Relaxed crystal structures

AlNbN2 (P63mc), relaxed in r2SCAN:
{"group": "P6_3mc", "cell": {"a": 3.03, "c": 10.729}, "sites": [["Nb", "2a", 0, 0, 0.25], ["Al", "2b", "1/3", "2/3", 0.9702], ["N", "2b", "1/3", "2/3", 0.1365], ["N", "2b", "1/3", "2/3", 0.3961]]}

LiNbN2 (P21/m), relaxed in r2SCAN:
{"group": "P2_1/m", "cell": {"a": 5.377, "b": 3.092, "c": 5.377, "beta": 109.9}, "sites": [["Li", "2e", 0.767, 0.25, 0.4875], ["Nb", "2e", 0.2567, 0.25, 0.037], ["N", "2e", 0.993, 0.25, 0.2184], ["N", "2e", 0.5113, 0.25, 0.7793]]}

ScNbN2 (P63/mmc), relaxed in LDA:
{"group": "P6_3/mmc", "cell": {"a": 3.03, "c": 10.427}, "sites": [["Sc", "2a", 0, 0, 0], ["Nb", "2d", "1/3", "2/3", 0.75], ["N", "4f", "1/3", "2/3", 0.1242]]}
